Relaxed point defects in TlSbP2S6 (P21)

Each is one defect in a periodic cell, named by the atoms that it adds and removes. Nearby atoms may have rearranged, and its site needn't be the most stable one. Unless it was free, the lattice is the bulk crystal's, which may come from another functional.

P in place of one S atom (P13S35Sb6Tl6, charge +5), relaxed in r2SCAN+rVV10:
60
Lattice="6.5916 7.6665 0.0475 6.3327 0 9.6407 6.8505 -7.6665 -9.5458" pbc="T T T"
P 8.232 -3.84 -7.927
S 6.35 -6.206 -7.224
S 8.993 -2.165 -7.224
S 9.572 -6.78 -6.456
P 8.144 -5.4 -6.344
S 12.403 -0.423 -4.798
S 7.695 -4.48 -4.583
Sb 11.467 -6.034 -4.544
Sb 8.445 -1.928 -4.516
Sb 10.953 1.754 -4.277
S 10.622 -3.036 -3.503
P 12.038 -1.532 -3.148
P 5.446 -1.51 -3.005
S 3.983 -2.937 -2.836
S 16.247 0.696 -2.818
S 9.437 0.45 -2.738
S 13.569 -2.415 -2.2
S 7.139 -2.295 -2.218
S 6.126 1.621 -2.2
S 12.678 -6.088 -2.03
P 4.771 0.203 -1.77
S 12.354 1.472 -1.765
P 11.141 -0.117 -1.675
P 17.84 0.1 -1.678
Tl 11.455 -3.821 -0.902
S 8.962 -4.543 -0.03
S 15.17 -4.518 0
S 10.877 -1.129 0.017
S 17.601 -0.544 0.143
S 4.539 -0.4 0.081
Tl 1.432 -0.123 0.096
S 8.812 3.429 0.086
Tl 14.424 -0.006 0.184
Tl 7.841 0.265 0.18
Tl 5.186 3.781 0.165
Tl 11.961 4.041 0.321
P 12.252 -4.3 1.621
P 8.835 -3.748 1.816
P 8.559 3.972 1.943
S 7.707 -2.193 2.187
S 7.108 5.328 2.408
S 6.172 1.587 2.514
S 12.819 1.78 2.552
S 10.807 -3.317 2.732
S 10.233 4.611 3.003
S 9.403 0.821 3.101
P 7.935 2.241 3.22
P 14.609 2.331 3.245
S 15.98 0.817 3.273
S 12.022 -0.771 4.716
S 5.562 -0.72 4.681
Sb 8.545 5.453 4.675
Sb 11.1 1.719 4.953
S 7.761 3.057 5.11
S 14.565 3.159 5.127
Sb 8.481 -1.847 5.391
S 10.392 4.637 6.645
P 11.76 6.094 6.578
S 9.411 0.668 6.75
S 13.533 5.424 7.412

P in place of one S atom (P13S35Sb6Tl6, charge -1), relaxed in r2SCAN+rVV10:
60
Lattice="6.5916 7.6665 0.0475 6.3327 0 9.6407 6.8505 -7.6665 -9.5458" pbc="T T T"
P 8.811 -3.799 -7.729
S 6.278 -6.048 -7.201
S 10.496 -3.194 -6.695
P 8.055 -5.49 -6.481
Sb 8.827 -2.274 -4.904
S 12.256 -0.666 -4.883
Sb 10.616 -5.801 -4.511
P 8.123 -4.732 -4.471
Sb 11.297 1.682 -4.53
S 3.953 -3.005 -3.094
P 5.395 -1.566 -3.116
S 10.566 -2.974 -2.968
P 12.032 -1.548 -3.016
S 9.629 0.721 -2.794
S 16.096 0.518 -2.622
S 7.112 -2.21 -2.34
S 13.729 -2.235 -2.242
S 6.076 1.504 -2.17
S 12.704 1.517 -2.079
S 12.596 -6.165 -2.004
P 4.667 0.096 -1.827
P 17.881 0.013 -1.685
P 11.283 0.119 -1.73
Tl 11.932 -3.805 0.007
S 4.41 -0.577 -0.001
Tl 1.165 0.023 0.013
Tl 5.397 3.856 -0.005
Tl 11.948 3.905 -0.017
S 8.767 -4.378 0.083
S 15.383 -4.393 0.06
S 17.606 -0.704 0.139
S 11.019 -0.557 0.09
Tl 7.822 0.081 0.142
S 8.82 3.269 0.073
Tl 14.465 0.031 0.24
P 8.519 -3.704 1.911
P 8.554 3.914 1.91
S 13.724 -2.405 2.324
S 7.09 -2.313 2.257
S 7.161 5.329 2.258
S 6.102 1.59 2.369
S 12.673 1.62 2.466
S 10.251 4.479 2.947
S 10.167 -3.082 2.963
S 2.648 0.699 3.013
S 9.25 0.787 3.145
S 15.857 0.851 3.223
P 7.791 2.235 3.161
P 14.397 2.274 3.232
Sb 8.444 -2.136 4.702
S 5.331 -0.728 4.664
S 11.974 -0.676 4.669
Sb 8.663 5.397 4.742
Sb 10.965 1.655 5.015
S 7.58 3.092 5.038
S 14.163 3.147 5.093
P 11.766 6.071 6.51
S 10.342 4.574 6.608
S 9.326 0.692 6.77
S 13.487 5.424 7.326

P in place of one S atom (P13S35Sb6Tl6, charge -3), loosely relaxed in r2SCAN+rVV10:
60
Lattice="6.5916 7.6665 0.0475 6.3327 0 9.6407 6.8505 -7.6665 -9.5458" pbc="T T T"
P 8.876 -3.79 -7.826
S 6.262 -6.022 -7.168
S 10.472 -3.23 -6.63
P 8.006 -5.357 -6.454
S 9.406 -6.869 -6.427
Sb 8.558 -2.098 -5.055
S 6.002 -1.082 -4.856
S 12.235 -0.662 -4.879
Sb 11.152 -5.935 -4.684
S 7.819 -4.512 -4.569
Sb 11.271 1.671 -4.537
S 3.985 -3.128 -2.991
S 10.603 -3.015 -2.956
P 5.543 -1.743 -3.02
P 11.994 -1.583 -3.016
S 9.608 0.709 -2.781
S 16.177 0.769 -2.756
S 13.771 -2.143 -2.272
S 12.699 -6.124 -2.176
S 12.683 1.525 -2.074
S 7.114 -2.434 -2.007
S 6.022 1.442 -1.989
P 4.697 -0.045 -1.829
P 17.871 0.163 -1.763
P 11.277 0.101 -1.739
P 15.364 -4.455 -0.067
Tl 12.146 -3.819 -0.072
Tl 5.141 3.861 -0.076
S 4.346 -0.754 -0.002
Tl 1.329 0.244 0.02
S 8.885 -4.4 0.128
S 11.014 -0.544 0.094
S 17.635 -0.507 0.069
Tl 14.502 0.083 0.144
S 8.674 3.237 0.094
Tl 7.727 0.011 0.156
Tl 11.862 3.794 0.154
P 8.402 3.918 1.915
P 8.583 -3.753 1.953
S 7.081 5.407 2.224
S 7.129 -2.389 2.29
S 13.81 -2.303 2.269
S 5.824 1.716 2.342
S 12.764 1.51 2.424
S 10.239 -3.13 3.003
S 10.101 4.48 2.955
S 15.897 0.793 3.225
P 14.42 2.214 3.231
P 7.563 2.277 3.199
S 9.106 0.786 3.254
S 5.339 -0.631 4.574
Sb 8.501 5.559 4.679
Sb 8.59 -2.26 4.827
Sb 10.573 1.74 4.959
S 7.367 3.217 4.996
S 14.158 3.058 5.108
S 10.266 4.728 6.524
P 11.705 6.151 6.481
S 9.304 0.432 6.779
S 13.417 5.473 7.259

P in place of one S atom (P13S35Sb6Tl6, charge +2, atomic moments summing to 0.6 μB), loosely relaxed in r2SCAN+rVV10:
60
Lattice="6.5916 7.6665 0.0475 6.3327 0 9.6407 6.8505 -7.6665 -9.5458" pbc="T T T"
P 8.794 -3.831 -7.837
S 6.407 -5.528 -7.253
S 10.067 -2.55 -6.973
P 8.355 -5.426 -6.374
S 12.307 -0.408 -4.977
Sb 8.677 -2.079 -4.668
S 8.053 -4.576 -4.53
Sb 11.389 -6.108 -4.429
Sb 11.063 1.823 -4.437
S 10.688 -2.923 -3.356
P 12.087 -1.392 -3.184
P 5.392 -1.622 -3.11
S 3.91 -3.017 -3.018
S 9.537 0.659 -2.794
S 16.228 0.666 -2.682
S 7.133 -2.318 -2.349
S 13.713 -2.159 -2.335
S 6.103 1.469 -2.177
S 12.745 -6.223 -2.132
S 12.584 1.603 -2.031
P 4.708 0.061 -1.811
P 11.256 0.111 -1.761
P 17.892 0.047 -1.649
Tl 11.639 -3.751 -0.48
S 15.52 -4.543 0.026
S 11.01 -0.693 0.008
S 4.461 -0.583 0.031
Tl 5.42 3.842 0.036
S 8.693 -4.374 0.097
Tl 1.342 -0.076 0.083
S 8.763 3.251 0.123
Tl 11.847 3.934 0.091
S 17.681 -0.505 0.209
Tl 7.8 0.059 0.198
Tl 14.459 0.093 0.241
P 8.43 -3.693 1.937
P 8.523 3.878 1.967
P 12.959 -3.412 2.075
S 7.024 -2.291 2.303
S 7.114 5.281 2.369
S 6.048 1.581 2.519
S 12.613 1.599 2.484
S 10.089 -3.062 2.968
S 10.222 4.449 2.988
S 2.636 0.622 3.127
S 9.239 0.725 3.166
S 15.81 0.875 3.247
P 7.813 2.188 3.237
P 14.322 2.281 3.25
Sb 8.434 -2.142 4.747
S 5.352 -0.798 4.706
S 11.96 -0.765 4.663
Sb 8.608 5.397 4.739
Sb 10.974 1.609 5.043
S 7.668 3.039 5.12
S 14.121 3.139 5.122
P 11.755 6.009 6.641
S 10.324 4.567 6.672
S 9.352 0.614 6.793
S 13.499 5.389 7.383

P in place of one S atom (P13S35Sb6Tl6, charge +4, atomic moments summing to 0.7 μB), loosely relaxed in r2SCAN+rVV10:
60
Lattice="6.5916 7.6665 0.0475 6.3327 0 9.6407 6.8505 -7.6665 -9.5458" pbc="T T T"
P 8.07 -3.824 -7.932
S 8.725 -2.073 -7.273
S 6.372 -6.23 -7.154
S 9.612 -6.702 -6.452
P 8.149 -5.363 -6.323
S 12.442 -0.338 -4.849
S 7.725 -4.428 -4.564
Sb 8.449 -1.865 -4.574
Sb 11.047 1.773 -4.269
S 10.693 -2.954 -3.729
P 12.088 -1.477 -3.206
P 5.44 -1.514 -2.994
S 3.984 -2.953 -2.852
S 16.314 0.726 -2.78
S 9.487 0.495 -2.748
S 13.673 -2.298 -2.323
S 7.144 -2.272 -2.221
S 6.142 1.599 -2.159
S 12.83 -6.27 -2.09
S 12.407 1.519 -1.842
P 11.192 -0.084 -1.697
P 17.907 0.052 -1.676
P 4.766 0.193 -1.748
Tl 11.393 -3.889 -1.066
S 8.826 -4.508 0.047
S 15.112 -4.486 0.026
S 10.965 -1.026 0.014
S 4.543 -0.428 0.098
Tl 1.441 -0.12 0.134
Tl 14.438 0.071 0.123
S 8.813 3.408 0.096
S 17.645 -0.556 0.156
Tl 7.895 0.215 0.184
Tl 5.154 3.741 0.204
Tl 12.005 4.037 0.324
P 12.155 -4.409 1.58
P 8.812 -3.744 1.881
P 8.566 3.962 1.951
S 7.704 -2.17 2.293
S 7.109 5.315 2.41
S 6.193 1.55 2.523
S 12.801 1.762 2.564
S 10.79 -3.337 2.75
S 10.241 4.588 2.995
S 9.417 0.819 3.131
P 7.946 2.23 3.224
S 15.95 0.827 3.31
P 14.572 2.333 3.284
S 5.5 -0.82 4.675
S 12.007 -0.748 4.735
Sb 8.558 5.459 4.702
Sb 4.708 1.597 5.047
Sb 11.082 1.722 5.011
S 7.756 3.063 5.106
S 14.438 3.155 5.175
Sb 8.42 -1.953 5.352
P 11.735 6.016 6.59
S 10.342 4.576 6.665
S 9.415 0.687 6.793
S 13.504 5.362 7.43

P in place of one S atom (P13S35Sb6Tl6, charge -2, atomic moments summing to 0.5 μB), loosely relaxed in r2SCAN+rVV10:
60
Lattice="6.5916 7.6665 0.0475 6.3327 0 9.6407 6.8505 -7.6665 -9.5458" pbc="T T T"
P 8.825 -3.788 -7.824
S 6.271 -6.048 -7.162
S 10.42 -3.17 -6.61
S 9.436 -6.863 -6.413
P 8.01 -5.375 -6.438
Sb 8.613 -2.126 -5.066
S 12.234 -0.676 -4.9
Sb 11.177 -5.958 -4.605
S 7.802 -4.517 -4.561
Sb 11.262 1.653 -4.541
P 5.476 -1.715 -3.057
S 3.958 -3.135 -2.973
S 10.572 -3.017 -3.002
P 11.983 -1.593 -3.043
S 9.601 0.697 -2.784
S 16.175 0.743 -2.752
S 13.745 -2.193 -2.292
S 12.685 -6.127 -2.152
S 7.105 -2.373 -2.113
S 5.993 1.478 -2.075
S 12.684 1.502 -2.094
P 4.671 -0.021 -1.838
P 11.273 0.085 -1.753
P 17.864 0.144 -1.738
P 15.36 -4.436 -0.062
Tl 5.144 3.865 -0.059
Tl 12.078 -3.821 -0.046
S 4.354 -0.684 -0.001
S 8.835 -4.425 0.124
S 11.015 -0.569 0.079
S 17.623 -0.52 0.092
Tl 7.766 0.011 0.119
Tl 1.312 0.256 0.064
S 8.714 3.271 0.077
Tl 11.919 3.816 0.107
Tl 14.465 0.047 0.172
P 8.55 -3.769 1.949
P 8.46 3.949 1.894
S 7.133 -2.369 2.282
S 13.739 -2.332 2.293
S 7.083 5.381 2.25
S 12.697 1.533 2.44
S 5.979 1.652 2.408
S 10.142 4.535 2.937
S 10.218 -3.189 3.006
S 9.158 0.825 3.196
S 15.849 0.778 3.226
P 14.379 2.206 3.237
P 7.708 2.285 3.187
S 5.347 -0.638 4.606
S 12.131 -0.997 4.744
Sb 8.487 5.518 4.677
Sb 8.607 -2.266 4.824
Sb 10.744 1.775 5.03
S 7.473 3.175 5.033
S 14.142 3.065 5.108
P 11.724 6.141 6.514
S 10.283 4.715 6.554
S 9.305 0.488 6.729
S 13.44 5.476 7.287

S in place of one Tl atom (P12S37Sb6Tl5, charge +1), relaxed in r2SCAN+rVV10:
60
Lattice="6.5916 7.6665 0.0475 6.3327 0 9.6407 6.8505 -7.6665 -9.5458" pbc="T T T"
P 8.727 -3.831 -7.799
S 6.004 -5.964 -7.232
S 10.405 -3.352 -6.708
P 7.787 -5.465 -6.577
Sb 8.759 -2.333 -4.989
S 12.157 -0.712 -4.948
S 7.904 -4.768 -4.641
Sb 11.136 1.636 -4.545
Sb 11.47 -5.899 -4.15
P 5.433 -1.579 -3.157
S 3.975 -3.01 -3.105
P 11.99 -1.601 -3.09
S 10.596 -3.105 -3.029
S 9.548 0.583 -2.81
S 16.217 0.705 -2.685
S 7.161 -2.273 -2.438
S 13.745 -2.209 -2.291
S 6.156 1.508 -2.265
S 12.622 1.478 -2.138
S 12.674 -6.223 -1.969
P 4.745 0.1 -1.845
P 11.241 0.052 -1.771
P 17.824 -0.019 -1.589
Tl 5.311 3.72 -0.082
S 15.289 -4.477 0.022
Tl 11.855 -3.724 0.02
S 4.572 -0.519 -0.007
Tl 11.969 3.958 -0.027
S 8.759 -4.361 0.063
S 11.019 -0.611 0.062
Tl 7.84 0.056 0.123
S 8.834 3.356 0.097
S 17.532 -0.694 0.198
Tl 14.345 0.137 0.234
S 8.089 7.108 1.336
P 8.503 -3.705 1.897
P 8.619 3.96 1.935
S 7.083 5.509 2.156
S 13.711 -2.368 2.287
S 7.106 -2.288 2.254
S 6.059 1.678 2.389
S 12.606 1.695 2.457
S 2.31 0.549 2.802
S 10.186 -3.113 2.932
S 10.199 4.603 3.017
S 9.217 0.884 3.137
S 15.736 0.782 3.217
P 7.769 2.3 3.156
P 14.351 2.286 3.223
S 11.952 -0.684 4.618
Sb 8.568 -2.158 4.677
S 5.349 -0.641 4.713
Sb 11.035 1.664 5.049
S 7.504 3.183 5.034
Sb 8.603 5.493 5.022
S 14.201 3.158 5.096
S 10.349 4.602 6.619
P 11.807 6.09 6.595
S 9.392 0.706 6.784
S 13.485 5.442 7.391

S in place of one Tl atom (P12S37Sb6Tl5, charge +3), loosely relaxed in r2SCAN+rVV10:
60
Lattice="6.5916 7.6665 0.0475 6.3327 0 9.6407 6.8505 -7.6665 -9.5458" pbc="T T T"
S 7.055 -7.193 -9.165
P 8.846 -3.84 -7.807
S 6.37 -6.107 -7.393
S 10.484 -3.304 -6.683
P 8.184 -5.497 -6.504
S 12.06 -0.673 -4.928
Sb 8.734 -2.272 -4.831
S 7.714 -4.713 -4.694
Sb 10.887 1.661 -4.439
P 5.426 -1.632 -3.182
S 3.99 -3.072 -3.093
S 10.535 -3.1 -3.072
P 11.928 -1.584 -3.091
S 9.437 0.557 -2.733
S 7.189 -2.336 -2.489
S 9.863 -6.55 -2.439
S 13.652 -2.214 -2.3
S 6.128 1.433 -2.232
S 12.512 1.512 -2.113
P 4.7 0.022 -1.84
P 11.194 0.035 -1.748
P 18.03 0.253 -1.697
S 13.181 -6.197 -1.334
Tl 5.482 3.74 -0.226
S 8.677 -4.333 0.029
Tl 11.705 -3.551 -0.027
S 4.427 -0.595 -0.014
Tl 11.87 3.933 0.027
S 15.477 -4.731 0.093
S 10.995 -0.618 0.1
Tl 7.814 -0.14 0.126
Tl 14.32 0.155 0.142
S 8.745 3.267 0.134
S 18.08 -0.514 0.299
P 8.484 -3.743 1.889
P 8.501 3.951 1.949
S 13.767 -2.458 2.13
S 7.081 -2.351 2.343
S 7.047 5.325 2.338
S 6.063 1.592 2.351
S 12.595 1.65 2.446
S 10.201 -3.17 2.881
S 2.685 0.641 3.019
S 9.214 0.784 3.141
S 10.128 4.543 3.062
S 15.755 0.729 3.162
P 7.833 2.238 3.234
P 14.354 2.223 3.181
Sb 4.539 1.834 4.356
S 11.966 -0.722 4.608
Sb 8.596 -2.195 4.655
S 5.598 -0.511 4.723
Sb 8.366 5.494 4.697
Sb 11.048 1.623 5.088
S 7.484 3.065 5.1
S 14.318 3.053 5.092
P 11.859 6.207 6.583
S 9.382 0.625 6.734
S 10.301 4.927 6.709
S 13.542 5.524 7.356

S in place of one Tl atom (P12S37Sb6Tl5, charge -1), loosely relaxed in r2SCAN+rVV10:
60
Lattice="6.5916 7.6665 0.0475 6.3327 0 9.6407 6.8505 -7.6665 -9.5458" pbc="T T T"
P 8.783 -3.742 -7.695
S 6.235 -5.98 -7.102
S 10.455 -3.162 -6.626
S 9.441 -6.883 -6.425
P 8.019 -5.417 -6.408
Sb 8.816 -2.181 -4.901
S 12.226 -0.668 -4.91
Sb 11.249 1.684 -4.613
Sb 11.131 -6.033 -4.529
S 7.875 -4.528 -4.531
S 3.972 -2.995 -3.068
P 5.416 -1.548 -3.084
S 10.569 -3.01 -3.018
P 12.003 -1.561 -3.045
S 16.128 0.604 -2.789
S 9.584 0.675 -2.814
S 7.131 -2.225 -2.322
S 13.727 -2.219 -2.289
S 6.1 1.529 -2.167
S 12.6 -6.197 -2.054
S 12.655 1.528 -2.118
P 4.699 0.107 -1.766
P 11.253 0.109 -1.772
P 17.803 0.05 -1.699
Tl 5.383 4.035 -0.092
Tl 11.978 -3.832 0.017
S 4.492 -0.555 0.046
Tl 11.94 3.926 0
S 8.777 -4.355 0.067
S 15.374 -4.391 0.13
S 11.017 -0.577 0.055
S 17.408 -0.626 0.092
Tl 7.833 0.017 0.123
S 8.797 3.194 0.088
Tl 14.362 0.082 0.167
S 7.634 6.634 0.822
P 8.53 -3.71 1.904
P 8.571 3.772 1.934
S 7.094 5.353 2.214
S 7.104 -2.319 2.263
S 13.725 -2.313 2.327
S 6.07 1.583 2.413
S 12.657 1.626 2.465
S 10.192 -3.113 2.948
S 10.197 4.505 2.936
S 9.226 0.726 3.248
S 15.84 0.818 3.171
P 7.787 2.165 3.219
P 14.389 2.263 3.209
S 5.286 -0.695 4.617
Sb 8.511 -2.16 4.733
S 11.987 -0.662 4.699
Sb 8.56 5.487 4.675
S 7.54 3.144 5.029
Sb 10.995 1.67 5.139
S 14.196 3.122 5.081
P 11.733 6.074 6.53
S 10.329 4.594 6.585
S 9.348 0.712 6.842
S 13.504 5.494 7.226

S in place of one Tl atom (P12S37Sb6Tl5, charge -3), loosely relaxed in r2SCAN+rVV10:
60
Lattice="6.5916 7.6665 0.0475 6.3327 0 9.6407 6.8505 -7.6665 -9.5458" pbc="T T T"
P 8.74 -3.782 -7.682
P 8.063 -6.054 -7.561
S 6.101 -6.057 -7.018
S 10.4 -3.372 -6.501
S 12.153 -0.707 -4.863
Sb 8.733 -2.341 -4.706
Sb 10.34 -5.694 -4.564
Sb 11.355 1.701 -4.522
S 8.098 -4.659 -4.226
S 3.933 -2.942 -3.091
P 5.349 -1.508 -3.1
P 11.972 -1.556 -2.977
S 10.526 -2.972 -2.823
S 16.051 0.365 -2.729
S 9.634 0.75 -2.681
S 12.516 -6.121 -2.367
S 13.696 -2.266 -2.291
S 7.079 -2.14 -2.31
S 6.069 1.565 -2.159
S 12.754 1.47 -2.034
P 17.91 0.045 -1.841
P 4.666 0.148 -1.783
P 11.293 0.115 -1.669
Tl 11.953 3.879 -0.071
Tl 12.1 -4.207 -0.027
S 4.488 -0.555 0.024
S 17.711 -0.517 0.037
Tl 5.414 4.065 0.002
S 8.834 -4.463 0.07
S 15.466 -3.498 0.054
S 11.067 -0.61 0.137
Tl 7.848 0.119 0.091
S 8.838 3.274 0.079
S 1.324 0.963 0.172
Tl 14.563 -0.334 0.252
P 8.579 -3.765 1.881
P 8.559 3.916 1.917
S 7.134 -2.351 2.149
S 6.109 1.581 2.334
S 7.181 5.344 2.263
S 12.693 1.583 2.4
S 13.573 -2.59 2.642
S 10.154 -3.114 2.991
S 10.245 4.486 2.96
S 2.625 0.544 3.087
P 7.786 2.223 3.142
S 9.245 0.78 3.168
P 14.379 2.251 3.207
S 15.825 0.815 3.325
Sb 8.241 -2.088 4.626
S 5.456 -0.912 4.571
S 11.978 -0.609 4.698
Sb 8.594 5.414 4.707
S 7.577 3.078 5.016
Sb 10.937 1.699 5.085
S 14.092 3.168 5.051
P 11.814 6.021 6.463
S 10.334 4.579 6.602
S 9.321 0.776 6.827
S 13.525 5.413 7.315

S in place of one Tl atom (P12S37Sb6Tl5, charge +2, atomic moments summing to 0.7 μB), loosely relaxed in r2SCAN+rVV10:
60
Lattice="6.5916 7.6665 0.0475 6.3327 0 9.6407 6.8505 -7.6665 -9.5458" pbc="T T T"
P 8.725 -3.851 -7.693
S 6.24 -6.189 -6.956
S 10.422 -3.32 -6.663
P 8.033 -5.51 -6.372
Sb 8.788 -2.301 -4.757
S 12.131 -0.772 -4.822
S 7.853 -4.68 -4.507
Sb 11.09 1.583 -4.448
S 4.02 -3.074 -3.081
P 5.436 -1.608 -3.132
S 10.549 -3.16 -2.976
P 11.955 -1.669 -2.974
S 9.75 -6.737 -2.737
S 9.516 0.57 -2.701
S 7.185 -2.282 -2.392
S 13.675 -2.314 -2.201
S 6.101 1.474 -2.173
S 12.617 1.427 -2.039
P 18.002 0.23 -1.909
P 4.694 0.039 -1.802
P 11.224 0.009 -1.69
Tl 5.412 3.856 -0.175
S 4.42 -0.612 0.013
Tl 11.915 3.904 0.016
S 13.119 -6.352 0.135
S 15.332 -4.572 0.118
S 8.828 -4.427 0.066
Tl 11.793 -3.537 0.053
Tl 7.806 -0.06 0.138
S 8.755 3.253 0.056
S 10.996 -0.645 0.161
S 18.011 -0.069 0.151
Tl 14.439 0.06 0.194
P 8.559 -3.797 1.916
P 8.509 3.943 1.869
S 7.121 5.376 2.228
S 7.15 -2.393 2.282
S 13.668 -2.444 2.291
S 6.051 1.611 2.337
S 12.67 1.584 2.438
S 10.243 -3.224 2.948
S 2.636 0.68 2.999
S 10.153 4.538 2.972
S 9.212 0.796 3.149
S 15.814 0.702 3.238
P 14.4 2.188 3.221
P 7.816 2.255 3.18
Sb 4.447 1.712 4.417
S 5.548 -0.623 4.631
Sb 8.416 5.507 4.577
Sb 8.599 -2.242 4.691
S 11.989 -0.701 4.658
S 7.535 3.126 5.026
Sb 11.018 1.63 5.111
S 14.258 3.047 5.104
P 11.811 6.103 6.512
S 10.286 4.789 6.602
S 9.373 0.631 6.764
S 13.502 5.457 7.307
S 6.265 1.426 7.521

S in place of one Tl atom (P12S37Sb6Tl5, charge -2, atomic moments summing to 0.7 μB), loosely relaxed in r2SCAN+rVV10:
60
Lattice="6.5916 7.6665 0.0475 6.3327 0 9.6407 6.8505 -7.6665 -9.5458" pbc="T T T"
P 8.77 -3.82 -7.751
P 8.101 -6.062 -7.539
S 6.139 -6.059 -7.16
S 10.421 -3.368 -6.571
S 12.175 -0.688 -4.895
Sb 8.734 -2.37 -4.762
Sb 10.415 -5.636 -4.537
Sb 11.285 1.678 -4.521
S 8.136 -4.688 -4.284
S 3.936 -2.997 -3.089
P 5.34 -1.552 -3.111
P 12.006 -1.538 -3.01
S 10.545 -2.952 -2.858
S 9.623 0.758 -2.751
S 16.136 0.471 -2.657
S 13.727 -2.211 -2.284
S 7.087 -2.142 -2.33
S 6.016 1.531 -2.153
S 12.727 1.507 -2.059
S 12.629 -6.117 -2.02
P 4.604 0.118 -1.831
P 17.947 0.043 -1.712
P 11.289 0.131 -1.713
Tl 11.917 -3.858 0.013
S 15.459 -3.636 -0.029
S 4.315 -0.565 -0.016
Tl 11.935 3.892 -0.049
Tl 5.447 4.018 -0.01
S 8.783 -4.447 0.079
S 17.635 -0.652 0.105
S 11.008 -0.567 0.097
Tl 7.793 0.115 0.144
S 8.846 3.224 0.088
S 1.518 0.723 0.215
Tl 14.536 -0.217 0.271
P 8.552 -3.753 1.903
P 8.565 3.903 1.915
S 7.102 -2.349 2.206
S 7.219 5.354 2.24
S 6.083 1.604 2.33
S 12.665 1.586 2.406
S 13.601 -2.619 2.565
S 10.152 -3.121 2.975
S 10.259 4.44 2.972
S 2.682 0.563 3.105
P 7.764 2.233 3.149
S 9.206 0.77 3.164
P 14.355 2.253 3.215
S 15.806 0.816 3.286
S 5.512 -0.78 4.65
Sb 8.235 -2.1 4.673
S 11.959 -0.662 4.679
Sb 8.631 5.403 4.714
Sb 10.943 1.658 5.038
S 7.542 3.107 5.016
S 14.087 3.138 5.071
P 11.851 6.075 6.51
S 10.39 4.603 6.588
S 9.283 0.736 6.746
S 13.567 5.422 7.324

S in place of one Sb atom (P12S37Sb5Tl6, charge +1), loosely relaxed in r2SCAN+rVV10:
60
Lattice="6.5916 7.6665 0.0475 6.3327 0 9.6407 6.8505 -7.6665 -9.5458" pbc="T T T"
P 8.739 -3.689 -7.64
S 6.318 -5.992 -7.089
S 9.495 -6.883 -6.425
P 8.094 -5.439 -6.415
S 10.42 -3.224 -6.381
S 12.2 -0.608 -4.94
S 9.059 -2.644 -4.846
Sb 11.007 1.685 -4.57
Sb 11.321 -6.077 -4.492
S 7.924 -4.417 -4.504
S 10.496 -3.058 -3.169
S 3.955 -3.027 -3.083
P 5.405 -1.579 -3.129
P 11.95 -1.499 -3.123
S 9.5 0.644 -2.798
S 16.18 0.626 -2.755
S 7.128 -2.21 -2.371
S 13.538 -2.329 -2.293
S 6.068 1.495 -2.22
S 12.646 -6.176 -2.095
S 12.609 1.515 -2.114
P 4.66 0.086 -1.84
P 11.2 0.109 -1.774
P 17.842 0.053 -1.684
Tl 5.45 3.836 -0.118
S 8.765 -4.388 0.03
S 4.418 -0.556 0
S 10.972 -0.62 0.031
Tl 11.941 3.937 -0.03
Tl 11.905 -3.807 0.147
Tl 1.263 -0.011 0.09
Tl 7.784 0.054 0.121
S 8.747 3.3 0.059
S 15.45 -4.315 0.202
S 17.618 -0.585 0.152
Tl 14.385 0.086 0.156
P 8.506 -3.738 1.866
P 8.488 3.928 1.895
S 7.112 -2.324 2.233
S 7.072 5.329 2.284
S 13.757 -2.273 2.403
S 6.002 1.632 2.438
S 12.619 1.639 2.429
S 10.195 -3.157 2.908
S 10.17 4.526 2.935
S 9.206 0.791 3.103
S 15.764 0.756 3.19
P 7.768 2.232 3.159
P 14.358 2.247 3.181
S 5.375 -0.734 4.647
S 11.899 -0.708 4.639
Sb 8.588 -2.179 4.671
Sb 8.555 5.447 4.678
Sb 10.944 1.625 5.022
S 7.598 3.095 5.035
S 14.224 3.115 5.059
S 10.3 4.61 6.579
P 11.741 6.056 6.568
S 9.306 0.683 6.782
S 13.47 5.42 7.324

S in place of one Sb atom (P12S37Sb5Tl6, charge -1), loosely relaxed in r2SCAN+rVV10:
60
Lattice="6.5916 7.6665 0.0475 6.3327 0 9.6407 6.8505 -7.6665 -9.5458" pbc="T T T"
P 8.643 -3.774 -7.565
S 6.254 -6.142 -7.264
S 10.456 -3.158 -6.6
S 9.44 -6.917 -6.517
P 7.927 -5.51 -6.358
S 9.64 -2.098 -4.985
S 12.562 -0.532 -4.823
Sb 11.122 -6.085 -4.625
S 7.608 -4.858 -4.504
Sb 11.562 1.804 -4.416
S 10.574 -2.919 -3.378
S 3.941 -3.023 -3.075
P 12.162 -1.486 -3.056
P 5.401 -1.573 -3.042
S 9.624 0.623 -2.864
S 16.1 0.63 -2.797
S 12.579 -6.154 -2.164
S 7.043 -2.264 -2.206
S 13.7 -2.337 -2.161
S 6.037 1.512 -2.144
S 12.608 1.54 -1.96
P 4.617 0.103 -1.8
P 17.787 0.082 -1.753
P 11.213 0.066 -1.747
Tl 5.357 3.89 -0.064
S 10.95 -0.697 0.043
S 4.347 -0.53 0.04
Tl 1.209 0.099 0.037
S 8.723 3.294 0.045
S 8.716 -4.354 0.062
Tl 11.958 -3.896 0.132
S 17.544 -0.585 0.077
Tl 7.832 0.015 0.05
Tl 11.916 3.958 0.067
S 15.428 -4.438 0.267
Tl 14.412 0.018 0.364
P 8.479 -3.704 1.897
P 8.486 3.927 1.881
S 7.1 -2.267 2.247
S 13.617 -2.364 2.274
S 7.104 5.356 2.26
S 6.023 1.617 2.411
S 12.618 1.66 2.509
S 10.176 -3.108 2.927
S 10.181 4.5 2.92
S 9.216 0.813 3.125
S 15.842 0.882 3.181
P 7.762 2.246 3.163
P 14.401 2.261 3.228
S 5.32 -0.726 4.606
Sb 8.572 -2.17 4.697
S 12 -0.698 4.725
Sb 8.575 5.463 4.654
Sb 10.999 1.618 5.017
S 7.558 3.129 5.024
S 14.16 3.176 5.082
P 11.709 6.079 6.536
S 10.309 4.6 6.558
S 9.294 0.703 6.782
S 13.438 5.473 7.314
